Relaxed structures from a DFT study of the C11b MoSi2(110) / about 5 Å of melt-quenched TaN / C11b MoSi2(110) junction

They can include metastable forms and reference structures, such as a clean host or a free molecule. Learned potentials proposed many of the starting structures, and made any amorphous part.

The stack (50 Mo, 18 N, 100 Si and 18 Ta atoms), relaxed in r2SCAN under constraints:
186
Lattice="7.8366 0 0 -3.8877 11.2934 0 0 0 39" pbc="T T F"
Mo 1.962 1.129 6.5
Si 4.567 1.143 6.5
Si 7.194 1.116 6.5
Si 0.655 3.401 6.5
Si 3.282 3.375 6.5
Mo 5.887 3.388 6.5
Si -0.63 5.633 6.5
Mo 1.974 5.647 6.5
Si 4.579 5.66 6.5
Mo -1.938 7.905 6.5
Si 0.667 7.919 6.5
Si 3.294 7.892 6.5
Si -3.245 10.177 6.5
Si -0.618 10.151 6.5
Mo 1.987 10.164 6.5
Mo 0 0 8.764
Si 2.605 0.013 8.764
Si 1.32 2.245 8.764
Mo 3.924 2.259 8.764
Si 6.529 2.272 8.764
Mo 0.012 4.517 8.764
Si 2.617 4.531 8.764
Si 5.244 4.504 8.764
Si -1.295 6.789 8.764
Si 1.332 6.763 8.764
Mo 3.937 6.776 8.764
Si -2.58 9.021 8.764
Mo 0.025 9.035 8.764
Si 2.629 9.048 8.764
Si 1.344 11.28 8.764
Mo 1.963 1.133 11.018
Si 4.562 1.148 11.016
Si 7.196 1.124 11.01
Si 0.65 3.407 11.04
Si 3.276 3.382 11.036
Mo 5.882 3.395 11.029
Si -0.639 5.639 11.044
Mo 1.971 5.643 11.03
Si 4.583 5.652 11.035
Mo -1.935 7.899 11.029
Si 0.666 7.911 11.026
Si 3.301 7.88 11.031
Si -3.235 10.168 11.017
Si -0.62 10.153 11.015
Mo 1.989 10.164 11.01
Mo 0.027 0.01 13.248
Si 2.66 9.03 13.242
Si 1.337 11.29 13.234
Si 2.617 0.014 13.292
Si 1.314 2.259 13.304
Mo 3.908 2.262 13.288
Si 6.505 2.296 13.266
Mo -0.009 4.516 13.33
Si 2.609 4.524 13.319
Si 1.314 6.759 13.285
Mo 3.936 6.762 13.3
Si -2.561 9 13.318
Mo 0.03 9.038 13.274
Si 5.224 4.511 13.361
Si -1.299 6.781 13.383
Si 7.115 1.134 15.354
Si -3.063 10.23 15.433
Mo 2.071 10.2 15.384
Si 4.555 1.114 15.544
Mo 1.966 1.174 15.531
Mo 1.918 5.632 15.518
Si 3.261 7.812 15.475
Si 0.737 7.97 15.475
Si -0.452 10.179 15.539
Mo 5.827 3.334 15.582
Si 0.577 3.373 15.56
Si 3.268 3.41 15.59
Mo -1.965 7.918 15.571
Si -0.716 5.598 15.738
Si 4.571 5.629 15.758
N 2.709 11.114 17.422
Ta 3.705 9.276 17.503
Ta -1.604 10.659 17.713
Ta -0.182 1.631 17.795
Ta 0.214 7.105 17.832
Ta 1.599 4.076 17.897
N 1.822 1.566 17.958
Ta 3.875 2.059 17.964
Ta 3.151 6.418 17.99
Ta 1.078 10.005 17.981
N 2.051 8.143 18.232
Ta 5.792 4.333 18.405
N 3.604 4.193 18.49
N -0.616 8.874 18.626
N -0.225 3.483 18.659
N -1.411 6.261 18.759
N 1.282 5.754 19.039
N -2.972 9.867 19.078
N 3.749 0.203 19.198
N 5.301 2.582 19.459
Ta -2.462 7.862 19.481
N -0.201 1.008 19.933
N 3.858 6.648 19.903
N 1.838 9.995 20.059
Ta 1.922 1.101 20.212
Ta 5.52 0.791 20.397
Ta 2.366 7.872 20.445
Ta 3.733 3.587 20.549
Ta -0.197 9.572 20.502
Ta -0.281 6.05 20.587
N 1.726 3.052 20.675
N 5.948 4.686 20.7
Ta -0.377 3.169 20.761
Ta 3.847 10.239 20.836
N -1.339 7.822 21.14
N -1.666 10.638 21.411
Si 4.269 2.19 22.686
Mo 5.604 4.552 22.811
Si 0.456 4.656 22.809
Mo -2.191 9.06 22.845
Si 2.977 0.117 22.894
Si 6.758 2.205 22.948
Mo 1.688 2.356 22.867
Si 4.236 6.821 22.948
Si 2.963 8.995 22.886
Mo 5.526 0.006 23.041
Si 0.329 0.164 23.031
Si 3.028 4.604 22.984
Mo 1.673 6.823 23.048
Si -0.93 6.86 22.967
Si 0.484 9.047 23.031
Si 1.007 3.42 25.141
Si 6.213 3.443 25.123
Mo -0.305 1.187 25.194
Si 2.298 1.196 25.179
Si 4.9 1.167 25.167
Mo 3.62 3.436 25.178
Mo -0.305 5.656 25.174
Si 2.323 5.686 25.2
Si 4.946 5.668 25.164
Si 1.022 7.92 25.216
Si -1.597 7.963 25.18
Mo 3.658 7.956 25.189
Si -2.882 10.202 25.173
Mo -0.312 10.196 25.194
Si 2.323 10.192 25.2
Si 2.96 0.031 27.447
Mo 5.564 0.042 27.448
Si 0.334 0.051 27.444
Mo 1.654 2.298 27.445
Si 4.262 2.31 27.445
Si 6.881 2.294 27.445
Si 2.978 4.536 27.431
Si 0.348 4.563 27.434
Mo 5.579 4.556 27.444
Si -0.935 6.798 27.438
Mo 1.673 6.812 27.45
Si 4.281 6.822 27.445
Si 0.358 9.089 27.445
Mo -2.245 9.074 27.452
Si 2.991 9.06 27.452
Mo -0.306 1.168 29.706
Si 2.298 1.181 29.706
Si 4.926 1.155 29.706
Si 1.013 3.413 29.706
Mo 3.618 3.427 29.706
Si 6.222 3.44 29.706
Mo -0.294 5.685 29.706
Si 2.31 5.699 29.706
Si 4.938 5.672 29.706
Si 1.026 7.931 29.706
Mo 3.63 7.944 29.706
Si -1.602 7.957 29.706
Si -2.887 10.189 29.706
Mo -0.282 10.203 29.706
Si 2.323 10.216 29.706
Si 2.963 0.025 31.97
Mo 5.568 0.039 31.97
Si 0.336 0.052 31.97
Mo 1.656 2.297 31.97
Si 4.26 2.311 31.97
Si 6.888 2.284 31.97
Si 2.976 4.543 31.97
Si 0.348 4.569 31.97
Mo 5.58 4.556 31.97
Si -0.937 6.801 31.97
Mo 1.668 6.815 31.97
Si 4.273 6.828 31.97
Mo -2.244 9.073 31.97
Si 0.36 9.087 31.97
Si 2.988 9.06 31.97

The stack (50 Mo, 18 N, 100 Si and 18 Ta atoms), relaxed in r2SCAN under constraints:
186
Lattice="7.8366 0 0 -3.8877 11.2934 0 0 0 39" pbc="T T F"
Mo 1.962 1.129 6.5
Si 4.567 1.143 6.5
Si 7.194 1.116 6.5
Si 0.655 3.401 6.5
Si 3.282 3.375 6.5
Mo 5.887 3.388 6.5
Si -0.63 5.633 6.5
Mo 1.974 5.647 6.5
Si 4.579 5.66 6.5
Mo -1.938 7.905 6.5
Si 0.667 7.919 6.5
Si 3.294 7.892 6.5
Si -3.245 10.177 6.5
Si -0.618 10.151 6.5
Mo 1.987 10.164 6.5
Mo 0 0 8.764
Si 2.605 0.013 8.764
Si 1.32 2.245 8.764
Mo 3.924 2.259 8.764
Si 6.529 2.272 8.764
Mo 0.012 4.517 8.764
Si 2.617 4.531 8.764
Si 5.244 4.504 8.764
Si -1.295 6.789 8.764
Si 1.332 6.763 8.764
Mo 3.937 6.776 8.764
Si -2.58 9.021 8.764
Mo 0.025 9.035 8.764
Si 2.629 9.048 8.764
Si 1.344 11.28 8.764
Mo 1.962 1.124 11.01
Si 4.574 1.134 11.018
Si 7.19 1.115 11.035
Si 0.654 3.394 11.013
Si 3.284 3.375 11.024
Mo 5.892 3.389 11.011
Si -0.633 5.642 11.016
Mo 1.972 5.654 11.017
Si 4.578 5.665 11.035
Mo -1.937 7.91 11.028
Si 0.67 7.917 11.033
Si 3.29 7.898 11.034
Si -0.619 10.148 11.034
Si -3.247 10.172 11.043
Mo 1.982 10.159 11.029
Mo 3.926 2.257 13.245
Mo 0.019 4.522 13.249
Si 2.602 0.01 13.273
Si 1.317 2.246 13.279
Si 6.533 2.246 13.333
Si 5.246 4.485 13.272
Si 2.609 4.553 13.254
Si -1.3 6.785 13.295
Si 1.325 6.781 13.333
Mo 3.937 6.78 13.29
Si -2.589 9.015 13.346
Mo 0.011 9.016 13.312
Si 2.626 9.043 13.339
Si 1.342 11.283 13.321
Mo 3.939 11.283 13.284
Mo 2.004 1.153 15.442
Si 3.32 3.44 15.369
Si 0.766 3.496 15.448
Si -0.752 5.536 15.431
Mo 5.906 3.308 15.501
Si 4.583 5.589 15.476
Mo 1.96 5.739 15.539
Si -0.647 10.242 15.478
Si 7.242 1.067 15.641
Mo -2.001 7.844 15.625
Si 0.652 7.992 15.634
Si -3.26 10.192 15.564
Mo 1.954 10.174 15.55
Si 4.552 1.091 15.681
Si 3.259 8.002 15.698
Ta 0.442 2.389 17.683
Ta 3.394 2.373 17.68
Ta -0.272 6.526 17.735
Ta 4.11 6.537 17.837
N 1.949 6.521 17.886
N -2.231 7.951 17.87
Ta -0.952 9.511 17.933
Ta 6.07 0.643 18.059
N 3.893 4.394 18.16
Ta 1.934 8.785 18.274
N -0.029 4.45 18.366
Ta 5.828 3.915 18.526
Ta 1.941 4.677 18.583
N 1.93 1.781 19.019
N 0.092 8.082 18.969
N 3.284 10.289 18.988
N 0.798 10.485 18.994
N 4.885 2.06 19.124
N -1.927 10.392 19.503
Ta 4.467 8.696 19.735
Ta 3.494 0.524 19.803
Ta 0.501 0.573 19.862
N 4.16 6.505 20.025
N 2.368 8.304 20.32
N 6.186 4.121 20.547
N 2.069 4.548 20.519
Ta 6.011 2.093 20.889
N -1.926 8.149 21.004
Ta 0.01 8.369 21.025
Ta 2.027 10.331 20.975
N 0.209 2.095 21.224
Ta -2.064 6.077 21.172
N 0.197 6.394 21.241
Ta 2.437 6.398 21.155
N 4.567 0.706 21.448
Ta 0.281 4.208 21.374
Si 6.806 0.045 23.268
Si 1.478 9.005 23.291
Mo 0.107 11.236 23.341
Mo 0.141 2.301 23.413
Si 5.299 2.316 23.423
Mo 0.182 6.724 23.403
Si -1.198 9.041 23.426
Si -2.428 11.274 23.381
Si 2.75 2.298 23.473
Si -1.259 4.514 23.497
Mo 4.09 4.581 23.549
Mo 4.095 9.044 23.482
Si 1.586 4.527 23.563
Si 2.867 6.817 23.579
Si 5.401 6.823 23.587
Si 3.408 1.094 25.637
Mo 6.011 1.134 25.634
Si 0.812 10.181 25.595
Si 3.416 10.175 25.613
Si 0.78 1.147 25.653
Si -0.501 3.382 25.684
Mo 2.096 3.385 25.724
Si 4.71 3.395 25.703
Si 3.434 5.638 25.725
Mo -1.785 5.658 25.719
Si 0.802 5.666 25.705
Si -0.481 7.919 25.671
Mo 2.099 7.923 25.69
Si 4.714 7.954 25.719
Mo -1.797 10.176 25.687
Mo 4.061 0.009 27.94
Si 6.659 0.019 27.926
Si 5.38 2.243 27.939
Mo 0.14 2.26 27.948
Si 1.469 9.044 27.946
Mo 4.074 9.049 27.946
Si -1.149 9.061 27.941
Si -2.44 11.289 27.937
Si 2.754 2.263 27.953
Si -1.158 4.531 27.965
Si 1.462 4.512 27.964
Mo 4.074 4.524 27.957
Mo 0.156 6.788 27.959
Si 2.756 6.804 27.953
Si 5.389 6.78 27.968
Si 3.414 1.124 30.21
Mo 6.018 1.137 30.21
Si 0.786 1.151 30.21
Si -0.498 3.383 30.21
Mo 2.106 3.396 30.21
Si 4.711 3.409 30.21
Si 3.426 5.641 30.21
Mo -1.806 5.655 30.21
Si 0.798 5.668 30.21
Si -0.486 7.9 30.21
Mo 2.118 7.914 30.21
Si 4.723 7.927 30.21
Mo -1.794 10.172 30.21
Si 0.811 10.186 30.21
Si 3.438 10.159 30.21
Mo 4.056 0.008 32.474
Si 6.661 0.021 32.474
Mo 0.144 2.267 32.474
Si 2.748 2.28 32.474
Si 5.376 2.253 32.474
Si -1.164 4.539 32.474
Si 1.464 4.512 32.474
Mo 4.068 4.525 32.474
Mo 0.156 6.784 32.474
Si 2.761 6.798 32.474
Si 5.388 6.771 32.474
Si 1.476 9.03 32.474
Mo 4.081 9.043 32.474
Si -1.152 9.056 32.474
Si -2.436 11.288 32.474

The stack (50 Mo, 18 N, 100 Si and 18 Ta atoms), relaxed in r2SCAN under constraints:
186
Lattice="7.8366 0 0 -3.8877 11.2934 0 0 0 39" pbc="T T F"
Mo 1.962 1.129 6.5
Si 4.567 1.143 6.5
Si 7.194 1.116 6.5
Si 0.655 3.401 6.5
Si 3.282 3.375 6.5
Mo 5.887 3.388 6.5
Si -0.63 5.633 6.5
Mo 1.974 5.647 6.5
Si 4.579 5.66 6.5
Mo -1.938 7.905 6.5
Si 0.667 7.919 6.5
Si 3.294 7.892 6.5
Si -3.245 10.177 6.5
Si -0.618 10.151 6.5
Mo 1.987 10.164 6.5
Mo 0 0 8.764
Si 2.605 0.013 8.764
Si 1.32 2.245 8.764
Mo 3.924 2.259 8.764
Si 6.529 2.272 8.764
Mo 0.012 4.517 8.764
Si 2.617 4.531 8.764
Si 5.244 4.504 8.764
Si -1.295 6.789 8.764
Si 1.332 6.763 8.764
Mo 3.937 6.776 8.764
Si -2.58 9.021 8.764
Mo 0.025 9.035 8.764
Si 2.629 9.048 8.764
Si 1.344 11.28 8.764
Mo 1.959 1.128 11.041
Si 4.561 1.145 11.022
Si 7.201 1.113 11.029
Si 0.656 3.397 11.027
Si 3.28 3.373 11.015
Mo 5.889 3.387 11.03
Si -0.633 5.634 11.032
Mo 1.975 5.649 11.025
Si 4.59 5.654 11.004
Mo -1.932 7.909 11.038
Si 0.657 7.921 11.008
Si 3.305 7.893 11.005
Si -3.238 10.177 11.033
Si -0.629 10.156 11.027
Mo 1.982 10.164 11.028
Si 1.322 6.755 13.231
Si 2.639 9.067 13.223
Si 1.318 2.252 13.331
Mo 3.917 2.259 13.283
Si 6.535 2.263 13.273
Mo 0.012 4.515 13.309
Si 2.614 4.514 13.279
Si 5.25 4.485 13.29
Mo 3.967 6.774 13.258
Mo 0.006 9.039 13.319
Mo -3.885 11.29 13.328
Si 1.345 11.291 13.26
Si 2.582 0.032 13.353
Si -1.292 6.787 13.355
Si -2.575 9.033 13.361
Si 3.322 7.916 15.29
Si 0.772 7.976 15.428
Si 4.637 1.131 15.451
Si 7.22 1.183 15.534
Mo 5.849 3.415 15.541
Si 4.606 5.615 15.475
Mo 2.019 5.727 15.455
Si -0.586 10.211 15.531
Mo 1.997 10.182 15.505
Mo 1.992 1.074 15.612
Si 0.62 3.416 15.614
Si 3.163 3.402 15.564
Si -0.639 5.554 15.615
Mo -1.968 7.856 15.736
Si -3.343 10.194 15.75
N 1.279 8.786 17.146
N 5.066 4.204 17.528
N 2.679 6.547 17.456
Ta 0.384 6.817 17.647
N 2.997 0.618 17.709
Ta 4.096 2.25 17.714
N -1.392 7.858 17.827
Ta 3.246 8.61 17.77
Ta -1.794 10.025 17.844
Ta 2.452 4.562 17.974
Ta 0.871 10.7 18.03
Ta 7.449 0.436 18.057
Ta 4.932 6.242 18.258
N 0.308 2.243 18.483
Ta -1.075 3.771 18.546
N 0.608 4.904 18.466
N 5.605 1.288 18.74
N 2.59 10.104 19.155
N 4.389 7.969 19.446
N -0.363 9.624 19.352
N -2.736 11.192 19.363
N 3.611 5.328 19.525
N -1.438 5.732 19.596
N 0.904 7.257 19.943
Ta -1.17 7.737 20.023
Ta 0.771 1.87 20.373
N -0.89 3.273 20.649
Ta 0.317 5.047 20.62
Ta 2.885 6.983 20.561
Ta 1.26 9.33 20.63
N 2.943 1.703 20.709
Ta 5.197 1.963 20.694
Ta 3.045 3.798 20.71
Ta 4.118 9.789 20.695
Ta -1.145 10.945 20.739
N 7.346 0.588 21.401
Si 1.472 3.733 22.85
Si 5.421 6.049 22.835
Si 4.066 8.186 22.807
Mo -1.13 8.312 22.845
Si 0.351 10.542 22.84
Mo 2.867 1.524 22.908
Mo -1.074 3.673 22.901
Si 4.255 3.772 22.936
Si 1.541 8.216 22.919
Si 0.157 1.43 22.972
Mo 2.817 5.947 22.985
Si 0.154 6.053 22.952
Si -2.372 10.502 22.966
Mo 2.814 10.496 23.038
Si 5.43 1.438 23.176
Si 6.093 4.876 25.146
Si -0.467 7.152 25.148
Si -1.736 9.361 25.14
Mo 0.872 0.354 25.177
Si 3.462 0.351 25.165
Si -0.456 2.629 25.189
Si 2.164 2.607 25.152
Mo 4.769 2.627 25.214
Mo 0.844 4.859 25.164
Si 3.467 4.87 25.185
Si 2.171 7.11 25.175
Mo 4.786 7.123 25.171
Mo 0.859 9.38 25.184
Si 3.487 9.366 25.166
Si 6.093 0.317 25.264
Mo 2.811 1.479 27.446
Mo -1.103 3.739 27.442
Si 1.504 3.751 27.438
Si 0.214 5.985 27.433
Mo 2.819 5.994 27.448
Si 5.427 6.01 27.431
Si 4.143 8.236 27.438
Mo -1.093 8.253 27.447
Si 1.511 8.263 27.439
Si -2.392 10.519 27.441
Si 0.224 10.495 27.44
Si 0.214 1.468 27.454
Si 5.414 1.492 27.465
Si 4.124 3.734 27.463
Mo 2.84 10.509 27.455
Mo 0.847 0.348 29.707
Si 6.079 0.335 29.707
Si 3.452 0.361 29.707
Si -0.461 2.62 29.707
Si 2.167 2.593 29.707
Mo 4.771 2.607 29.707
Mo 0.859 4.865 29.707
Si 3.464 4.879 29.707
Si 6.091 4.852 29.707
Si -0.448 7.137 29.707
Si 2.179 7.111 29.707
Mo 4.784 7.124 29.707
Si -1.733 9.369 29.707
Mo 0.871 9.383 29.707
Si 3.476 9.396 29.707
Si 0.205 1.464 31.971
Mo 2.809 1.477 31.971
Si 5.414 1.491 31.971
Mo -1.103 3.736 31.971
Si 1.502 3.749 31.971
Si 4.129 3.723 31.971
Si 0.217 5.981 31.971
Mo 2.821 5.995 31.971
Si 5.426 6.008 31.971
Si 4.141 8.24 31.971
Mo -1.091 8.253 31.971
Si 1.514 8.267 31.971
Si -2.398 10.525 31.971
Si 0.229 10.499 31.971
Mo 2.834 10.512 31.971

One of the parted halves (25 Mo, 18 N, 50 Si and 18 Ta atoms), relaxed in r2SCAN with the first 30 atoms held:
111
Lattice="7.8366 0 0 -3.8877 11.2934 0 0 0 39" pbc="T T F"
Mo 1.962 1.129 6.5
Si 4.567 1.143 6.5
Si 7.194 1.116 6.5
Si 0.655 3.401 6.5
Si 3.282 3.375 6.5
Mo 5.887 3.388 6.5
Si -0.63 5.633 6.5
Mo 1.974 5.647 6.5
Si 4.579 5.66 6.5
Mo -1.938 7.905 6.5
Si 0.667 7.919 6.5
Si 3.294 7.892 6.5
Si -3.245 10.177 6.5
Si -0.618 10.151 6.5
Mo 1.987 10.164 6.5
Mo 0 0 8.764
Si 2.605 0.013 8.764
Si 1.32 2.245 8.764
Mo 3.924 2.259 8.764
Si 6.529 2.272 8.764
Mo 0.012 4.517 8.764
Si 2.617 4.531 8.764
Si 5.244 4.504 8.764
Si -1.295 6.789 8.764
Si 1.332 6.763 8.764
Mo 3.937 6.776 8.764
Si -2.58 9.021 8.764
Mo 0.025 9.035 8.764
Si 2.629 9.048 8.764
Si 1.344 11.28 8.764
Mo 1.96 1.129 11.005
Si 4.563 1.149 11.013
Si 7.195 1.122 11.006
Si 0.651 3.412 11.04
Si 3.277 3.384 11.042
Mo 5.887 3.403 11.013
Mo 1.972 5.647 11.03
Si 4.583 5.656 11.046
Mo -1.936 7.898 11.033
Si 0.665 7.908 11.037
Si 3.301 7.878 11.036
Si -0.62 10.149 11.023
Si -3.232 10.157 11.013
Mo 1.986 10.157 11.005
Si -0.639 5.643 11.054
Si 5.21 0.014 13.229
Mo 3.924 2.277 13.243
Si 6.506 2.302 13.23
Si 2.655 9.017 13.241
Mo -3.866 11.283 13.218
Si 2.63 0.021 13.278
Si 1.32 2.262 13.282
Mo -0.007 4.522 13.324
Si 2.609 4.524 13.318
Si 1.314 6.759 13.309
Mo 3.937 6.765 13.323
Mo 0.024 9.029 13.286
Si 5.229 4.513 13.356
Si -1.306 6.785 13.419
Si -2.568 9.007 13.357
Si 7.105 1.112 15.257
Mo 2.06 10.171 15.344
Mo 2.005 1.149 15.428
Si 0.631 3.316 15.546
Mo 1.932 5.621 15.549
Si 0.707 7.976 15.521
Si -0.537 10.206 15.539
Si -3.154 10.281 15.518
Mo 5.836 3.329 15.563
Si 3.266 3.354 15.59
Si 3.259 7.836 15.557
Mo -1.984 7.916 15.646
Si 4.589 1.054 15.668
Si 4.535 5.604 15.705
Si -0.678 5.605 15.793
Ta -0.195 1.522 17.609
Ta 3.675 9.327 17.644
Ta 0.973 10.076 17.788
Ta -1.685 10.777 17.799
Ta 1.658 4.053 17.9
Ta 0.253 7.093 17.916
Ta 3.893 2.081 17.981
Ta 3.178 6.455 18.012
Ta 5.878 4.374 18.085
N 1.742 1.502 18.387
N 2.019 8.251 18.374
N 2.687 11.166 18.445
N 3.74 4.258 18.493
N -0.176 3.458 18.596
N -0.581 8.944 18.676
N 1.398 5.776 19.1
N -1.26 6.134 19.071
N 3.841 0.207 19.201
N -2.995 9.762 19.248
N 5.444 2.679 19.625
Ta -2.448 7.707 19.583
Ta 5.809 0.577 20.077
N 3.838 6.659 20.094
Ta 2.357 1.165 20.36
Ta 3.801 3.596 20.375
Ta 2.339 8.005 20.353
Ta -0.091 3.063 20.543
Ta -0.197 9.542 20.567
N 1.9 3.153 20.735
Ta -0.064 6.262 20.688
N -0.074 1.028 20.866
N 1.967 9.948 20.973
Ta -3.548 10.367 20.987
N -1.174 7.889 21.178
N -1.64 10.731 21.491
N -0.541 4.605 21.556

One of the parted halves (25 Mo and 50 Si atoms), relaxed in r2SCAN with the first 30 atoms held:
75
Lattice="7.8366 0 0 -3.8877 11.2934 0 0 0 39" pbc="T T F"
Mo 1.962 1.129 6.5
Si 4.567 1.143 6.5
Si 7.194 1.116 6.5
Si 0.655 3.401 6.5
Si 3.282 3.375 6.5
Mo 5.887 3.388 6.5
Si -0.63 5.633 6.5
Mo 1.974 5.647 6.5
Si 4.579 5.66 6.5
Mo -1.938 7.905 6.5
Si 0.667 7.919 6.5
Si 3.294 7.892 6.5
Si -3.245 10.177 6.5
Si -0.618 10.151 6.5
Mo 1.987 10.164 6.5
Mo 0 0 8.764
Si 2.605 0.013 8.764
Si 1.32 2.245 8.764
Mo 3.924 2.259 8.764
Si 6.529 2.272 8.764
Mo 0.012 4.517 8.764
Si 2.617 4.531 8.764
Si 5.244 4.504 8.764
Si -1.295 6.789 8.764
Si 1.332 6.763 8.764
Mo 3.937 6.776 8.764
Si -2.58 9.021 8.764
Mo 0.025 9.035 8.764
Si 2.629 9.048 8.764
Si 1.344 11.28 8.764
Mo 1.962 1.13 11.015
Si 4.57 1.138 11.03
Si 7.191 1.122 11.03
Si 0.658 3.396 11.03
Si 3.279 3.381 11.03
Mo 5.886 3.388 11.015
Si -0.633 5.639 11.03
Mo 1.974 5.647 11.015
Si 4.582 5.655 11.03
Mo -1.938 7.906 11.015
Si 0.67 7.914 11.03
Si 3.291 7.898 11.03
Si -3.242 10.172 11.03
Si -0.621 10.157 11.03
Mo 1.987 10.164 11.015
Mo -0.001 0.001 13.263
Si 2.602 0.017 13.31
Si 1.321 2.243 13.31
Mo 3.924 2.259 13.264
Si 6.527 2.276 13.31
Mo 0.012 4.518 13.263
Si 2.615 4.534 13.31
Si 5.245 4.502 13.31
Si -1.297 6.793 13.31
Si 1.333 6.761 13.31
Mo 3.936 6.777 13.263
Si -2.579 9.019 13.31
Mo 0.024 9.036 13.263
Si 2.627 9.052 13.31
Si 1.345 11.278 13.31
Mo 1.961 1.13 15.455
Si 7.204 1.099 15.547
Si 4.556 1.162 15.547
Si 0.644 3.42 15.546
Si 3.292 3.357 15.547
Mo 5.887 3.389 15.455
Si -0.62 5.617 15.547
Mo 1.974 5.648 15.455
Si 4.569 5.679 15.547
Mo -1.938 7.906 15.455
Si 0.656 7.937 15.546
Si 3.304 7.875 15.546
Si -0.608 10.133 15.547
Si -3.256 10.196 15.547
Mo 1.986 10.165 15.455

One of the parted halves (25 Mo, 18 N, 50 Si and 18 Ta atoms), relaxed in r2SCAN with the first 30 atoms held:
111
Lattice="7.8366 0 0 -3.8877 11.2934 0 0 0 39" pbc="T T F"
Mo 0.847 0.348 29.707
Si 6.079 0.335 29.707
Si 3.452 0.361 29.707
Si -0.461 2.62 29.707
Si 2.167 2.593 29.707
Mo 4.771 2.607 29.707
Mo 0.859 4.865 29.707
Si 3.464 4.879 29.707
Si 6.091 4.852 29.707
Si -0.448 7.137 29.707
Si 2.179 7.111 29.707
Mo 4.784 7.124 29.707
Si -1.733 9.369 29.707
Mo 0.871 9.383 29.707
Si 3.476 9.396 29.707
Si 0.205 1.464 31.971
Mo 2.809 1.477 31.971
Si 5.414 1.491 31.971
Mo -1.103 3.736 31.971
Si 1.502 3.749 31.971
Si 4.129 3.723 31.971
Si 0.217 5.981 31.971
Mo 2.821 5.995 31.971
Si 5.426 6.008 31.971
Si 4.141 8.24 31.971
Mo -1.091 8.253 31.971
Si 1.514 8.267 31.971
Si -2.398 10.525 31.971
Si 0.229 10.499 31.971
Mo 2.834 10.512 31.971
N 3.576 6.794 16.902
N -0.839 10.822 16.997
N 0.585 5.469 17.131
N -1.47 7.735 17.221
N 5.722 4.348 17.343
N 1.28 8.831 17.276
Ta 2.453 5.415 17.689
Ta 3.045 8.464 17.871
Ta -1.917 9.612 17.892
Ta 5.218 6.241 18.057
Ta 0.293 7.322 18.08
Ta 4.401 3.3 18.226
Ta -0.345 4.151 18.239
Ta 0.656 10.803 18.236
Ta 7.351 0.397 18.309
N 0.25 2.282 18.282
N 5.277 1.378 18.429
N 3.887 5.14 19.266
N 2.498 10.227 19.31
N -2.715 11.116 19.326
N -1.11 5.82 19.394
N 4.649 8.039 19.416
N -0.52 9.237 19.382
N 0.823 7.204 20.218
Ta 0.67 1.887 20.29
Ta 2.902 6.836 20.268
Ta -1.312 7.61 20.444
N 2.866 1.744 20.601
Ta 5.286 2.088 20.62
Ta 2.957 3.827 20.625
Ta 1.224 9.215 20.645
Ta -1.1 10.972 20.585
N -0.898 3.308 20.671
Ta 0.393 5.065 20.728
Ta 4.06 9.802 20.706
N 7.344 0.626 21.433
Si 4.022 8.129 22.714
Mo 2.851 1.515 22.829
Si 4.255 3.772 22.834
Si 0.329 10.533 22.838
Mo -1.074 3.686 22.942
Si 1.486 3.731 22.864
Si 5.415 6.03 22.854
Si -2.325 10.521 22.933
Si 0.165 1.459 22.976
Mo 2.819 5.936 22.959
Si 0.196 6.047 23.034
Si 1.553 8.224 22.978
Mo -1.094 8.31 22.96
Mo 2.822 10.502 23.029
Si 5.425 1.461 23.119
Si 2.173 2.6 25.142
Si 6.084 0.331 25.244
Mo 0.873 0.359 25.163
Si 3.463 0.359 25.151
Si -0.457 2.631 25.191
Mo 4.76 2.621 25.197
Mo 0.859 4.852 25.193
Si 3.468 4.866 25.153
Si 6.096 4.875 25.154
Si -0.454 7.144 25.196
Si 2.189 7.097 25.182
Mo 4.795 7.12 25.175
Si -1.744 9.378 25.172
Mo 0.866 9.389 25.192
Si 3.495 9.363 25.151
Mo 2.808 1.478 27.445
Mo -1.104 3.736 27.446
Si 1.507 3.744 27.442
Si 0.218 5.982 27.443
Si 5.426 6.009 27.428
Si 4.142 8.238 27.438
Si 1.516 8.264 27.439
Si -2.394 10.524 27.442
Si 0.226 10.501 27.442
Mo 2.843 10.512 27.449
Si 0.212 1.468 27.45
Si 5.412 1.495 27.452
Si 4.124 3.733 27.453
Mo 2.823 5.993 27.45
Mo -1.092 8.257 27.454
